Relaxed crystal structures

Sr2TiSiO6 (P4/mmm), relaxed in r2SCAN:
{"group": "P4/mmm", "cell": {"a": 3.821, "c": 7.466}, "sites": [["Sr", "2g", 0, 0, 0.2602], ["Ti", "1c", 0.5, 0.5, 0], ["Si", "1d", 0.5, 0.5, 0.5], ["O", "2e", 0, 0.5, 0.5], ["O", "2f", 0, 0.5, 0], ["O", "2h", 0.5, 0.5, 0.2672]]}

SrSiO3 (P4/mnc), no spin, relaxed in r2SCAN:
{"group": "P4/mnc", "cell": {"a": 7.596, "c": 10.888}, "sites": [["Sr", "8g", 0.3483, 0.8483, 0.25], ["Si", "8h", 0.2796, 0.1214, 0], ["O", "8h", 0.0904, 0.2295, 0], ["O", "16i", 0.3722, 0.1632, 0.1284]]}

Sr2TiSiO6 (C2), relaxed in r2SCAN:
{"group": "I2", "cell": {"a": 5.712, "b": 7.305, "c": 27.084, "beta": 88.17}, "sites": [["Ti", "2a", 0, -0.0093, 0], ["Ti", "2b", 0.5, 0, 0], ["Ti", "4c", 0.2503, 0.4409, -0.0019], ["O", "4c", 0.2458, 0.1913, -0.0008], ["O", "4c", 0.2537, 0.8311, -0.0036], ["O", "4c", -0.0055, 0.4895, 0.0466], ["O", "4c", 0.4898, 0.485, 0.0469], ["Si", "4c", 0.2386, 0.968, 0.1073], ["O", "4c", 0.0063, 0.9927, 0.0738], ["O", "4c", 0.4742, 0.0094, 0.0729], ["O", "4c", 0.2577, 0.7618, 0.1291], ["O", "4c", 0.2226, 0.1136, 0.1534], ["Sr", "4c", 0.2171, 0.4367, 0.1224], ["Sr", "4c", 0.7243, 0.7299, 0.0936], ["Si", "4c", 0.7564, 0.6069, 0.2047], ["O", "4c", 0.7336, 0.8114, 0.1808], ["O", "4c", 0.7851, 0.4627, 0.158], ["O", "4c", 0.5213, 0.5711, 0.2393], ["O", "4c", 0.9827, 0.5936, 0.2401], ["Sr", "4c", 0.7617, 0.1327, 0.1801], ["Sr", "4c", 0.2648, 0.8491, 0.2209]]}

Sr2TiSiO6 (P21), relaxed in r2SCAN:
{"group": "P2_1", "cell": {"a": 5.752, "b": 7.046, "c": 26.408, "beta": 88.94}, "sites": [["Ti", "2a", 0.7477, 1.0239, 0.0665], ["Ti", "2a", 0.2407, 0.0171, 0.0667], ["Ti", "2a", -0.0035, 0.495, 0.0578], ["Ti", "2a", 0.4947, 0.4755, 0.0575], ["O", "2a", -0.0026, 0.226, 0.0641], ["O", "2a", 0.4917, 0.2182, 0.0641], ["O", "2a", -0.0087, 0.8494, 0.0649], ["O", "2a", 0.496, 0.8534, 0.0685], ["O", "2a", 0.2412, 0.5235, 0.1045], ["O", "2a", 0.7411, 0.5224, 0.1033], ["O", "2a", 0.2515, 0.523, 0.0088], ["O", "2a", 0.7475, 0.5169, 0.0084], ["Si", "2a", 0.9777, 0.9676, 0.1776], ["O", "2a", 0.7573, 1.0371, 0.1429], ["O", "2a", 0.2163, 0.0164, 0.1444], ["O", "2a", -0.0554, 0.7492, 0.1938], ["O", "2a", 0.9856, 0.0969, 0.2296], ["Sr", "2a", 0.963, 0.4121, 0.1815], ["Sr", "2a", 0.4997, 0.7402, 0.1575], ["Si", "2a", 0.4704, 0.5596, 0.2606], ["O", "2a", 0.4232, 0.7839, 0.2487], ["O", "2a", 0.5459, 0.4407, 0.2096], ["O", "2a", 0.2253, 0.4636, 0.2797], ["O", "2a", 0.6776, 0.5407, 0.3012], ["Sr", "2a", 0.4263, 0.1256, 0.2496], ["Sr", "2a", -0.012, 0.789, 0.2923], ["Si", "2a", 0.4667, 0.0764, 0.3753], ["O", "2a", 0.4916, 0.3006, 0.3854], ["O", "2a", 0.4322, 0.9645, 0.43], ["O", "2a", 0.7061, 0.9919, 0.3485], ["O", "2a", 0.2429, 0.0291, 0.3399], ["Sr", "2a", 0.4873, 0.6381, 0.383], ["Sr", "2a", 0.9502, 0.3027, 0.3369], ["Si", "2a", -0.0033, 0.5148, 0.4397], ["O", "2a", 0.9542, 0.2898, 0.4322], ["O", "2a", 0.0429, 0.6222, 0.3849], ["O", "2a", 0.7593, 0.6127, 0.4631], ["O", "2a", 0.2183, 0.5548, 0.4759], ["Sr", "2a", 0.9763, 0.952, 0.434], ["Sr", "2a", 0.521, 0.2892, 0.4805]]}

Sr2TiSiO6 (P21/m), relaxed in r2SCAN:
{"group": "P2_1/m", "cell": {"a": 6.889, "b": 5.437, "c": 7.083, "beta": 92.99}, "sites": [["Sr", "2e", 0.014, 0.25, 0.6727], ["Sr", "2e", 0.3204, 0.25, 0.1795], ["Ti", "2e", 0.8332, 0.25, 0.1069], ["Si", "2e", 0.4459, 0.25, 0.732], ["O", "2a", 0, 0, 0], ["O", "2e", 0.3532, 0.25, 0.5218], ["O", "2e", 0.6792, 0.25, 0.7844], ["O", "2e", 0.9638, 0.25, 0.3288], ["O", "4f", 0.3548, 0.0104, 0.8443]]}

Sr2TiSiO6 (P-1), relaxed in r2SCAN:
{"group": "P-1", "cell": {"a": 6.746, "b": 5.473, "c": 31.191, "alpha": 86.45, "beta": 89.84, "gamma": 89.52}, "sites": [["O", "1a", 0, 0, 0], ["O", "1c", 0, 0.5, 0], ["Ti", "2i", 0.828, 0.741, 0.0235], ["Sr", "2i", 0.3339, 0.7408, 0.026], ["O", "2i", 0.3325, 0.2403, 0.0254], ["O", "2i", 0.6639, 0.9762, 0.0522], ["O", "2i", 0.6705, 0.4782, 0.0512], ["Ti", "2i", 0.5087, 0.2223, 0.0797], ["Sr", "2i", 1.0002, 0.2221, 0.0779], ["O", "2i", 1.0025, 0.7245, 0.0778], ["O", "2i", 0.3249, -0.0259, 0.1045], ["O", "2i", 0.3385, 0.4739, 0.1024], ["Ti", "2i", 0.1598, 0.7037, 0.1276], ["Sr", "2i", 0.6775, 0.7033, 0.1262], ["O", "2i", 0.6635, 0.2049, 0.1289], ["O", "2i", 0.9901, 0.9267, 0.157], ["O", "2i", 1.0081, 0.4314, 0.153], ["Ti", "2i", 0.8561, 0.1822, 0.187], ["Sr", "2i", 0.3408, 0.1902, 0.1773], ["O", "2i", 0.3523, 0.6859, 0.1809], ["O", "2i", 0.68, 0.4558, 0.2078], ["O", "2i", 0.6451, 0.9348, 0.2103], ["Si", "2i", 0.525, 0.6768, 0.2192], ["O", "2i", 0.4053, 0.6182, 0.2628], ["O", "2i", 1.0347, 0.1681, 0.2277], ["Sr", "2i", 1.041, 0.6629, 0.2403], ["Si", "2i", -0.16, 0.8612, 0.3427], ["Si", "2i", -0.0868, 0.6851, 0.4328], ["Si", "2i", 0.4989, 0.6989, 0.4031], ["O", "2i", -0.0919, 0.1392, 0.3372], ["O", "2i", -0.1579, 0.699, 0.3019], ["O", "2i", -0.062, 0.9402, 0.4546], ["O", "2i", 0.0455, 0.4693, 0.4553], ["O", "2i", 0.3628, 0.8716, 0.4304], ["O", "2i", 0.4118, 0.4655, 0.3813], ["O", "2i", 0.6099, 0.8636, 0.363], ["O", "2i", -0.0288, 0.7141, 0.3815], ["O", "2i", 0.6807, 0.5904, 0.4363], ["Sr", "2i", 0.6022, 0.3772, 0.318], ["Sr", "2i", 0.1403, 0.1984, 0.3978], ["Sr", "2i", 0.7816, 0.2371, 0.4974]]}

Sr2TiSiO6 (P21/m), no spin, relaxed in r2SCAN:
{"group": "P2_1/m", "cell": {"a": 6.991, "b": 5.373, "c": 7.001, "beta": 102.89}, "sites": [["Sr", "2e", 0.1923, 0.25, 0.4357], ["Sr", "2e", 0.654, 0.25, 0.8661], ["Ti", "2e", 0.1256, 0.25, 0.8797], ["Si", "2e", 0.589, 0.25, 0.2885], ["O", "2a", 0, 0, 0], ["O", "2e", 0.3622, 0.25, 0.1518], ["O", "2e", 0.5712, 0.25, 0.5116], ["O", "2e", 0.9587, 0.25, 0.6519], ["O", "4f", 0.3071, 0.5033, 0.7813]]}

Sr2TiSiO6 (P-1), no spin, relaxed in r2SCAN:
{"group": "P-1", "cell": {"a": 6.874, "b": 5.52, "c": 13.748, "alpha": 90.48, "beta": 94.66, "gamma": 90.19}, "sites": [["O", "1a", 0, 0, 0], ["O", "1c", 0, 0.5, 0], ["Ti", "2i", 0.8257, 0.7505, 0.0513], ["Sr", "2i", 0.3519, 0.7515, 0.054], ["O", "2i", 0.3306, 0.2491, 0.0606], ["O", "2i", 0.6797, 0.0046, 0.1092], ["O", "2i", 0.6749, 0.5019, 0.1071], ["Ti", "2i", 0.5614, 0.2539, 0.1852], ["Sr", "2i", 0.0323, 0.2503, 0.1665], ["O", "2i", 0.0461, 0.7509, 0.1982], ["O", "2i", 0.3673, 0.5066, 0.2418], ["O", "2i", 0.3679, 0.999, 0.2407], ["Si", "2i", 0.2523, 0.7535, 0.2689], ["O", "2i", 0.2016, 0.7578, 0.3835], ["O", "2i", 0.7536, 0.2671, 0.2719], ["Sr", "2i", 0.8235, 0.7355, 0.3534], ["Sr", "2i", 0.359, 0.2492, 0.4123], ["Si", "2i", 0.2052, 0.7565, 0.5148], ["O", "2i", 0.9857, 0.751, 0.5421], ["O", "2i", 0.3345, 0.5249, 0.5461], ["O", "2i", 0.3348, -0.0124, 0.5505]]}

Sr2TiSiO6 (P-1), relaxed in r2SCAN:
{"group": "P-1", "cell": {"a": 6.746, "b": 5.48, "c": 31.923, "alpha": 86.15, "beta": 92.64, "gamma": 90.83}, "sites": [["O", "1a", 0, 0, 0], ["O", "1c", 0, 0.5, 0], ["Ti", "2i", 0.8333, 0.7393, 0.023], ["Sr", "2i", 0.3394, 0.7407, 0.0254], ["O", "2i", 0.338, 0.2447, 0.0248], ["O", "2i", 0.6737, 0.9752, 0.0505], ["O", "2i", 0.6832, 0.4764, 0.0507], ["Ti", "2i", 0.5262, 0.2183, 0.078], ["Sr", "2i", 0.0177, 0.2194, 0.0763], ["O", "2i", 0.0196, 0.723, 0.0761], ["O", "2i", 0.3452, -0.0263, 0.1015], ["O", "2i", 0.3635, 0.4729, 0.1009], ["Ti", "2i", 0.1887, 0.7, 0.1247], ["Sr", "2i", 0.7059, 0.6997, 0.1233], ["O", "2i", 0.6914, 0.1921, 0.126], ["O", "2i", 0.0264, 0.925, 0.1538], ["O", "2i", 0.0401, 0.4289, 0.1492], ["Ti", "2i", 0.8954, 0.1779, 0.1826], ["Sr", "2i", 0.3803, 0.1854, 0.1741], ["O", "2i", 0.3885, 0.6927, 0.1772], ["O", "2i", 0.7153, 0.446, 0.1995], ["O", "2i", 0.702, -0.0838, 0.2079], ["Si", "2i", 0.5709, 0.662, 0.2143], ["O", "2i", 0.461, 0.5892, 0.2562], ["O", "2i", 0.0819, 0.1757, 0.2229], ["Sr", "2i", 0.0793, 0.6732, 0.2326], ["Si", "2i", 0.1298, 0.8636, 0.3457], ["Si", "2i", 0.0756, 0.6863, 0.4342], ["Si", "2i", 0.4848, 0.6974, 0.4051], ["O", "2i", 0.0694, 0.1441, 0.3415], ["O", "2i", 0.1135, 0.7067, 0.3055], ["O", "2i", 0.0564, 0.94, 0.4557], ["O", "2i", 0.947, 0.47, 0.4562], ["O", "2i", 0.6247, 0.8736, 0.4315], ["O", "2i", 0.5703, 0.4641, 0.3847], ["O", "2i", 0.3663, 0.8527, 0.3647], ["O", "2i", 1.0068, 0.7177, 0.3841], ["O", "2i", 0.308, 0.5903, 0.4375], ["Sr", "2i", 0.3637, 0.3899, 0.3228], ["Sr", "2i", 0.8444, 0.1991, 0.4], ["Sr", "2i", 0.2174, 0.2384, 0.4978]]}

Sr2TiSiO6 (Pnma), no spin, relaxed in r2SCAN:
{"group": "Pnma", "cell": {"a": 9.066, "b": 5.765, "c": 10.179}, "sites": [["Ti", "4a", 0, 0, 0], ["O", "8d", 0.2185, 0.0231, 0.0481], ["Si", "4c", 0.3105, 0.25, -0.0064], ["O", "4c", 0.4698, 0.25, 0.067], ["O", "4c", 0.3311, 0.25, 0.836], ["O", "4c", 0.9569, 0.25, 0.128], ["O", "4c", 0.0248, 0.25, 0.8826], ["Sr", "4c", 0.6784, 0.25, 0.2077], ["Sr", "4c", 0.6119, 0.25, 0.84]]}

Sr2TiSiO6 (P212121), relaxed in r2SCAN:
{"group": "P2_12_12_1", "cell": {"a": 6.143, "b": 8.769, "c": 10.167}, "sites": [["Sr", "4a", 0.9817, 0.0776, 0.2954], ["Sr", "4a", 0.0311, 0.1301, 0.6708], ["Ti", "4a", 0.3001, 0.7632, 0.4742], ["Si", "4a", 0.0765, 0.4379, 0.5054], ["O", "4a", 1.0701, 0.4172, 0.6633], ["O", "4a", 0.1094, 0.2745, 0.4344], ["O", "4a", 0.0816, 0.7398, 0.6038], ["O", "4a", 0.1406, 0.8145, 0.3366], ["O", "4a", 0.1322, 0.0314, 0.0581], ["O", "4a", 0.2983, 0.5364, 0.4665]]}

Sr2TiSiO6 (Pna21), no spin, relaxed in r2SCAN:
{"group": "Pna2_1", "cell": {"a": 9.062, "b": 10.175, "c": 5.841}, "sites": [["Sr", "4a", 0.6776, 0.1981, 0.2641], ["Sr", "4a", 0.6129, 0.8368, 0.235], ["Ti", "4a", 1.0083, -0.0251, 0.5501], ["Si", "4a", 0.3096, 0.9897, 0.2555], ["O", "4a", 0.3274, 0.8346, 0.199], ["O", "4a", 0.4705, 0.0567, 0.2874], ["O", "4a", 0.0175, 0.8895, 0.2576], ["O", "4a", 0.9548, 0.1457, 0.264], ["O", "4a", 0.2241, 0.0152, 0.5022], ["O", "4a", 0.2168, 0.0682, 0.0547]]}

Sr2TiSiO6 (P212121), relaxed in r2SCAN+rVV10:
{"group": "P2_12_12_1", "cell": {"a": 6.006, "b": 8.827, "c": 10.097}, "sites": [["Sr", "4a", 0.9925, 0.076, 0.2967], ["Sr", "4a", 0.0319, 0.1334, 0.6697], ["Ti", "4a", 0.3072, 0.7596, 0.4767], ["Si", "4a", 0.0771, 0.4384, 0.5071], ["O", "4a", 0.0659, 0.4181, 0.6659], ["O", "4a", 0.112, 0.2765, 0.4349], ["O", "4a", 0.0879, 0.7371, 0.6091], ["O", "4a", 0.1323, 0.8074, 0.3418], ["O", "4a", 0.1349, 0.0312, 0.0574], ["O", "4a", 0.306, 0.535, 0.4702]]}

Sr2TiSiO6 (P21/c), relaxed in r2SCAN+rVV10:
{"group": "P2_1/n", "cell": {"a": 9.239, "b": 5.74, "c": 10.074, "beta": 88.41}, "sites": [["Sr", "4e", 0.932, 0.771, 0.4304], ["Sr", "4e", 0.6545, 0.3017, 0.4422], ["Ti", "4e", 0.255, 0.1233, 0.2658], ["Si", "4e", 0.5549, 0.8516, 0.2711], ["O", "4e", 0.1945, 0.8934, 0.3778], ["O", "4e", 0.703, 0.8764, 0.3502], ["O", "4e", 0.4654, 0.101, 0.2981], ["O", "4e", 0.4541, 0.6367, 0.3245], ["O", "4e", 0.9092, 0.3373, 0.387], ["O", "4e", 0.2168, 0.3848, 0.3728]]}

Sr2TiSiO6 (P212121), relaxed in r2SCAN:
{"group": "P2_12_12_1", "cell": {"a": 6.641, "b": 8.276, "c": 10.34}, "sites": [["Sr", "4a", 0.9388, 0.0697, 0.2872], ["Sr", "4a", 0.0572, 0.0926, 0.6617], ["Ti", "4a", 0.2825, 0.7699, 0.468], ["Si", "4a", 0.0639, 0.4261, 0.5035], ["O", "4a", 0.0731, 0.4101, 0.6589], ["O", "4a", 0.0717, 0.2501, 0.4383], ["O", "4a", 0.0641, 0.7627, 0.5836], ["O", "4a", 0.1642, 0.8331, 0.3244], ["O", "4a", 0.8725, 0.5303, 0.4427], ["O", "4a", 0.2635, 0.5304, 0.4532]]}

Sr2TiSiO6 (P212121), relaxed in r2SCAN:
{"group": "P2_12_12_1", "cell": {"a": 5.239, "b": 9.759, "c": 21.148}, "sites": [["Sr", "4a", 0.1909, 0.1921, 0.0461], ["Sr", "4a", 0.1945, 0.3095, 0.8372], ["Sr", "4a", 0.2375, 0.2655, 0.2965], ["Sr", "4a", 0.2414, 0.2034, 0.5833], ["Ti", "4a", 0.2163, 0.0414, 0.4255], ["Ti", "4a", 0.2209, 0.4804, 0.6855], ["Si", "4a", 0.2292, 0.9866, 0.2076], ["Si", "4a", 0.2464, 0.4569, 0.4675], ["O", "4a", 0.0122, 0.5975, 0.139], ["O", "4a", 0.0128, 0.9038, 0.8726], ["O", "4a", 0.0348, 0.6151, 0.0126], ["O", "4a", 0.0395, 0.9498, 0.0003], ["O", "4a", 0.0416, 0.9396, 0.748], ["O", "4a", 0.0485, 0.5345, 0.2639], ["O", "4a", 0.1734, 0.8655, 0.425], ["O", "4a", 0.1928, 0.381, 0.9575], ["O", "4a", 0.2073, 0.6577, 0.6756], ["O", "4a", 0.2411, 0.3688, 0.4027], ["O", "4a", 0.2438, 0.179, 0.711], ["O", "4a", 0.2452, 0.9559, 0.6359]]}

Sr2TiSiO6 (P212121), relaxed in r2SCAN+rVV10:
{"group": "P2_12_12_1", "cell": {"a": 5.226, "b": 9.691, "c": 21.055}, "sites": [["Sr", "4a", 0.1954, 0.1948, 0.0474], ["Sr", "4a", 0.1993, 0.3104, 0.8366], ["Sr", "4a", 0.2381, 0.2634, 0.2958], ["Sr", "4a", 0.2413, 0.2044, 0.5834], ["Ti", "4a", 0.2172, 0.0415, 0.4263], ["Ti", "4a", 0.2231, 0.4827, 0.6849], ["Si", "4a", 0.231, 0.983, 0.208], ["Si", "4a", 0.2468, 0.4565, 0.4668], ["O", "4a", 0.0113, 0.5973, 0.1387], ["O", "4a", 0.0119, 0.9051, 0.8727], ["O", "4a", 0.0345, 0.6164, 0.012], ["O", "4a", 0.0392, 0.9497, 0.0007], ["O", "4a", 0.0382, 0.943, 0.7481], ["O", "4a", 0.0464, 0.5318, 0.2633], ["O", "4a", 0.1723, 0.8648, 0.4254], ["O", "4a", 0.1913, 0.3806, 0.9569], ["O", "4a", 0.2114, 0.6617, 0.6739], ["O", "4a", 0.2409, 0.3676, 0.4018], ["O", "4a", 0.2428, 0.1837, 0.7123], ["O", "4a", 0.2452, 0.9597, 0.6359]]}
